Relaxed structures: C2/m AlNbO4(110) on Pnnm RuSb2(010)

2 cells of AlNbO4(110) on 4 of RuSb2(010), with [001] along [001]; the film is strained by +0.6% and −3.3% in the plane and +1.4% along its normal. The learned potential PET-MAD placed the film on the substrate, for up to three pairs of terminations. DFT then relaxed up to 6 Å on each side of the interface, with the rest of the substrate held and the rest of the film rigid, and the same atoms of each slab alone.

The interface (24 Al, 24 Nb, 96 O, 28 Ru and 56 Sb atoms), relaxed in r2SCAN+rVV10:
228
Lattice="-6.4025 0 0 -3.2012 -11.9198 0 0 0 57.6" pbc="T T F"
Sb -8.004 -7.82 6.573
Sb -4.803 -7.82 6.573
Sb -4.803 -1.86 6.573
Sb -1.602 -1.86 6.573
Ru -6.401 -6.045 7.712
Ru -3.2 -6.045 7.712
Ru -6.401 -0.085 7.712
Ru -3.2 -0.085 7.712
Sb -8 -10.043 8.488
Sb -4.799 -10.043 8.488
Sb -4.799 -4.083 8.488
Sb -1.598 -4.083 8.488
Sb -6.404 -7.058 10.016
Sb -3.203 -7.058 10.016
Sb -6.404 -1.098 10.016
Sb -3.203 -1.098 10.016
Ru -8.006 -8.95 10.93
Ru -4.805 -8.95 10.93
Ru -4.805 -2.99 10.93
Ru -1.604 -2.99 10.93
Sb -6.403 -10.835 11.882
Sb -3.201 -10.835 11.882
Sb -6.403 -4.875 11.882
Sb -3.201 -4.875 11.882
Sb -8.003 -7.855 13.334
Sb -4.802 -7.855 13.334
Sb -4.802 -1.895 13.334
Sb -1.601 -1.895 13.334
Ru -6.403 -5.96 14.282
Ru -3.201 -5.96 14.282
Ru -3.201 0 14.282
Ru 0 0 14.282
Sb -8.003 -10.025 15.23
Sb -4.802 -10.025 15.23
Sb -4.802 -4.065 15.23
Sb -1.601 -4.065 15.23
Sb -6.403 -7.045 16.683
Sb -3.201 -7.045 16.683
Sb -6.403 -1.085 16.683
Sb -3.201 -1.085 16.683
Ru -8.003 -8.94 17.631
Ru -4.802 -8.94 17.631
Ru -4.802 -2.98 17.631
Ru -1.601 -2.98 17.631
Sb -6.403 -10.835 18.578
Sb -3.201 -10.835 18.578
Sb -6.403 -4.875 18.578
Sb -3.201 -4.875 18.578
Sb -8.003 -7.855 20.031
Sb -4.802 -7.855 20.031
Sb -4.802 -1.895 20.031
Sb -1.601 -1.895 20.031
Ru -6.403 -5.96 20.979
Ru -3.201 -5.96 20.979
Ru -3.201 0 20.979
Ru 0 0 20.979
Sb -8.003 -10.025 21.927
Sb -4.802 -10.025 21.927
Sb -4.802 -4.065 21.927
Sb -1.601 -4.065 21.927
Sb -6.403 -7.045 23.379
Sb -3.201 -7.045 23.379
Sb -6.403 -1.085 23.379
Sb -3.201 -1.085 23.379
Ru -7.999 -8.922 24.309
Ru -4.794 -8.932 24.337
Ru -4.808 -2.968 24.335
Ru -1.611 -2.967 24.336
Sb -6.414 -10.816 25.252
Sb -3.203 -10.811 25.254
Sb -6.398 -4.857 25.253
Sb -3.201 -4.855 25.281
Sb -7.975 -7.819 26.7
Sb -1.651 -1.855 26.734
Sb -4.752 -7.835 26.754
Sb -4.858 -1.894 26.773
Ru -6.347 -5.911 27.538
Ru -6.497 -11.835 27.554
Ru -3.267 -11.821 27.556
Ru -3.122 -5.864 27.6
Sb -8.102 -9.985 28.563
Sb -4.93 -10.02 28.61
Sb -1.467 -4.024 28.587
Sb -4.749 -4.134 28.655
O -2.589 -6.146 30.466
O -4.159 -0.144 30.499
O -6.481 -7.232 30.795
O -1.733 -1.234 30.856
O -3.607 -8.43 31.13
Al -8.306 -7.7 31.146
O -5.307 -2.388 31.096
Al -3.567 -1.716 31.19
Nb -5.366 -8.775 31.38
O -2.88 -3.364 31.426
Nb -7.05 -2.801 31.352
O -7.582 -9.313 31.522
O -7.118 -4.604 31.936
O -5.48 -10.556 32.003
Nb -7.704 -11.102 32.101
Nb -2.919 -5.154 32.058
O -9.454 -11.507 32.29
O -4.67 -5.525 32.264
Al -6.334 -6.152 32.527
Al -1.525 -0.204 32.543
O -8.155 -6.84 32.755
O -3.38 -0.892 32.794
O -5.615 -7.885 33.069
O -0.858 -1.974 33.077
O -7.383 -10.88 34.098
O -2.588 -4.913 34.071
O -6.419 -5.962 34.429
O -1.613 -0.014 34.436
Al -1.885 -6.589 34.65
Al -3.491 -0.637 34.669
O -3.554 -7.309 34.853
O -5.162 -1.356 34.855
Nb -5.293 -7.709 35.001
Nb -0.497 -1.755 35.002
O -7.533 -8.165 35.176
O -2.737 -2.203 35.201
O -5.434 -9.456 35.611
O -7.041 -3.498 35.619
Nb -7.679 -9.927 35.788
Nb -2.877 -3.967 35.788
O -3.018 -10.312 35.921
O -4.618 -4.352 35.921
Al -4.693 -11.014 36.128
Al -6.294 -5.055 36.128
O -6.534 -11.652 36.334
O -1.732 -5.692 36.334
O -5.587 -6.746 36.664
O -0.785 -0.787 36.664
O -7.327 -9.743 37.718
O -2.525 -3.783 37.718
O -4.781 -10.799 38.049
O -6.382 -4.839 38.049
Al -6.619 -11.436 38.257
Al -1.818 -5.476 38.257
O -3.493 -6.182 38.462
O -5.094 -0.222 38.462
Nb -5.235 -6.564 38.595
Nb -0.433 -0.604 38.595
O -7.478 -7.042 38.776
O -2.676 -1.082 38.776
O -5.391 -8.306 39.225
O -6.992 -2.346 39.225
Nb -7.634 -8.783 39.407
Nb -2.832 -2.823 39.407
O -2.973 -9.168 39.54
O -4.574 -3.208 39.54
Al -4.648 -9.871 39.746
Al -6.249 -3.911 39.746
O -6.489 -10.508 39.952
O -1.687 -4.548 39.952
O -3.941 -11.563 40.282
O -5.542 -5.603 40.282
O -7.282 -8.599 41.336
O -2.48 -2.639 41.336
O -4.737 -9.655 41.667
O -6.337 -3.696 41.667
Al -6.575 -10.292 41.875
Al -1.773 -4.332 41.875
O -8.25 -10.998 42.081
O -3.448 -5.038 42.081
Nb -3.59 -11.38 42.213
Nb -5.19 -5.42 42.213
O -5.833 -11.858 42.395
O -7.433 -5.898 42.395
O -5.346 -7.162 42.844
O -0.545 -1.202 42.844
Nb -7.589 -7.64 43.026
Nb -2.787 -1.68 43.026
O -2.928 -8.024 43.158
O -4.529 -2.064 43.158
Al -4.604 -8.727 43.365
Al -6.204 -2.767 43.365
O -6.444 -9.365 43.571
O -1.642 -3.405 43.571
O -3.896 -10.419 43.901
O -5.497 -4.459 43.901
O -7.237 -7.456 44.955
O -2.435 -1.496 44.955
O -4.692 -8.512 45.286
O -6.292 -2.552 45.286
Al -6.53 -9.149 45.494
Al -1.728 -3.189 45.494
O -8.205 -9.854 45.699
O -3.403 -3.895 45.699
Nb -3.545 -10.236 45.832
Nb -5.145 -4.277 45.832
O -5.788 -10.714 46.013
O -7.388 -4.754 46.013
O -5.292 -6.04 46.427
O -0.49 -0.08 46.427
Nb -7.541 -6.499 46.587
Nb -2.739 -0.539 46.587
O -2.871 -6.893 46.741
O -4.472 -0.933 46.741
Al -4.535 -7.615 46.978
Al -6.136 -1.655 46.978
O -6.405 -8.222 47.195
O -1.603 -2.262 47.195
O -3.846 -9.301 47.543
O -5.446 -3.341 47.543
O -7.242 -6.277 48.526
O -2.44 -0.317 48.526
O -4.652 -7.328 48.85
O -6.252 -1.368 48.85
Al -6.466 -8.076 49.102
Al -1.664 -2.116 49.102
O -8.139 -8.698 49.325
O -3.337 -2.738 49.325
Nb -3.49 -9.054 49.611
Nb -5.091 -3.095 49.611
O -5.684 -9.603 49.692
O -7.285 -3.643 49.692
Nb -5.796 -11.43 50.186
Nb -7.397 -5.47 50.186
O -3.615 -10.818 50.372
O -5.215 -4.858 50.372
Al -4.448 -6.482 50.474
Al -6.048 -0.522 50.474
O -7.535 -11.675 50.65
O -2.733 -5.715 50.65
O -6.312 -6.989 50.76
O -1.51 -1.029 50.76
O -3.799 -8.036 51.102
O -5.4 -2.076 51.102

The strained slab of C2/m AlNbO4(110) alone (24 Al, 24 Nb and 96 O atoms), relaxed in r2SCAN+rVV10:
144
Lattice="-6.4025 0 0 -3.2012 -11.9198 0 0 0 33.6" pbc="T T F"
O -2.628 -6.15 6.512
O -4.23 -0.19 6.512
O -6.521 -7.18 6.865
O -1.718 -1.22 6.865
O -3.705 -8.462 6.978
O -5.305 -2.501 6.978
Al -8.389 -7.7 7.144
Al -3.587 -1.74 7.144
O -7.611 -9.319 7.238
O -2.809 -3.359 7.238
Nb -5.45 -8.712 7.409
Nb -7.05 -2.752 7.409
O -5.552 -10.541 7.933
O -7.153 -4.581 7.933
Nb -7.731 -11.086 8.005
Nb -2.929 -5.126 8.005
O -3.083 -11.448 8.29
O -4.684 -5.488 8.29
Al -6.356 -6.109 8.509
Al -1.555 -0.149 8.509
O -8.194 -6.857 8.768
O -3.393 -0.897 8.768
O -5.58 -7.916 9.08
O -0.778 -1.956 9.08
O -7.392 -10.843 10.066
O -2.59 -4.883 10.066
O -4.827 -11.917 10.413
O -6.428 -5.957 10.413
Al -1.901 -6.564 10.635
Al -3.501 -0.605 10.635
O -3.564 -7.289 10.873
O -5.165 -1.329 10.873
Nb -5.298 -7.688 11.02
Nb -0.497 -1.728 11.02
O -7.538 -8.138 11.179
O -2.736 -2.179 11.179
O -5.443 -9.433 11.62
O -7.043 -3.473 11.62
Nb -7.69 -9.904 11.779
Nb -2.888 -3.944 11.779
O -3.029 -10.289 11.911
O -4.63 -4.329 11.911
Al -4.705 -10.992 12.118
Al -6.305 -5.032 12.118
O -6.545 -11.629 12.324
O -1.743 -5.669 12.324
O -5.598 -6.723 12.654
O -0.796 -0.764 12.654
O -7.338 -9.72 13.708
O -2.536 -3.76 13.708
O -4.793 -10.776 14.039
O -6.393 -4.816 14.039
Al -6.631 -11.413 14.247
Al -1.829 -5.453 14.247
O -3.504 -6.159 14.452
O -5.105 -0.199 14.452
Nb -5.246 -6.541 14.585
Nb -0.444 -0.581 14.585
O -7.489 -7.019 14.766
O -2.687 -1.059 14.766
O -5.402 -8.283 15.216
O -7.003 -2.323 15.216
Nb -7.645 -8.76 15.397
Nb -2.843 -2.8 15.397
O -2.984 -9.145 15.53
O -4.585 -3.185 15.53
Al -4.66 -9.848 15.737
Al -6.26 -3.888 15.737
O -6.5 -10.486 15.943
O -1.698 -4.526 15.943
O -3.952 -11.54 16.273
O -5.553 -5.58 16.273
O -7.293 -8.576 17.327
O -2.491 -2.616 17.327
O -4.748 -9.633 17.658
O -6.348 -3.673 17.658
Al -6.586 -10.269 17.866
Al -1.784 -4.309 17.866
O -8.261 -10.975 18.071
O -3.459 -5.015 18.071
Nb -3.601 -11.357 18.203
Nb -5.201 -5.397 18.203
O -5.844 -11.835 18.385
O -7.444 -5.875 18.385
O -5.358 -7.139 18.834
O -0.556 -1.179 18.834
Nb -7.6 -7.617 19.016
Nb -2.798 -1.657 19.016
O -2.939 -8.001 19.148
O -4.54 -2.041 19.148
Al -4.615 -8.704 19.355
Al -6.215 -2.744 19.355
O -6.455 -9.342 19.561
O -1.653 -3.382 19.561
O -3.908 -10.396 19.891
O -5.508 -4.436 19.891
O -7.248 -7.433 20.945
O -2.447 -1.473 20.945
O -4.703 -8.489 21.276
O -6.303 -2.529 21.276
Al -6.541 -9.126 21.484
Al -1.739 -3.166 21.484
O -8.216 -9.832 21.69
O -3.414 -3.872 21.69
Nb -3.556 -10.214 21.822
Nb -5.157 -4.254 21.822
O -5.799 -10.691 22.004
O -7.4 -4.731 22.004
O -5.303 -6.017 22.418
O -0.501 -0.058 22.418
Nb -7.552 -6.476 22.577
Nb -2.75 -0.516 22.577
O -2.882 -6.87 22.732
O -4.483 -0.91 22.732
Al -4.546 -7.592 22.969
Al -6.147 -1.632 22.969
O -6.416 -8.199 23.185
O -1.615 -2.239 23.185
O -3.857 -9.278 23.534
O -5.457 -3.318 23.534
O -7.253 -6.254 24.517
O -2.451 -0.294 24.517
O -4.663 -7.305 24.84
O -6.263 -1.345 24.84
Al -6.477 -8.053 25.092
Al -1.675 -2.093 25.092
O -8.15 -8.675 25.315
O -3.348 -2.715 25.315
Nb -3.501 -9.031 25.601
Nb -5.102 -3.072 25.601
O -5.695 -9.58 25.683
O -7.296 -3.62 25.683
Nb -5.807 -11.407 26.176
Nb -7.408 -5.447 26.176
O -3.626 -10.795 26.362
O -5.226 -4.835 26.362
Al -4.459 -6.459 26.465
Al -6.059 -0.499 26.465
O -7.546 -11.652 26.64
O -2.744 -5.692 26.64
O -6.323 -6.966 26.75
O -1.521 -1.006 26.75
O -3.81 -8.013 27.092
O -5.411 -2.053 27.092
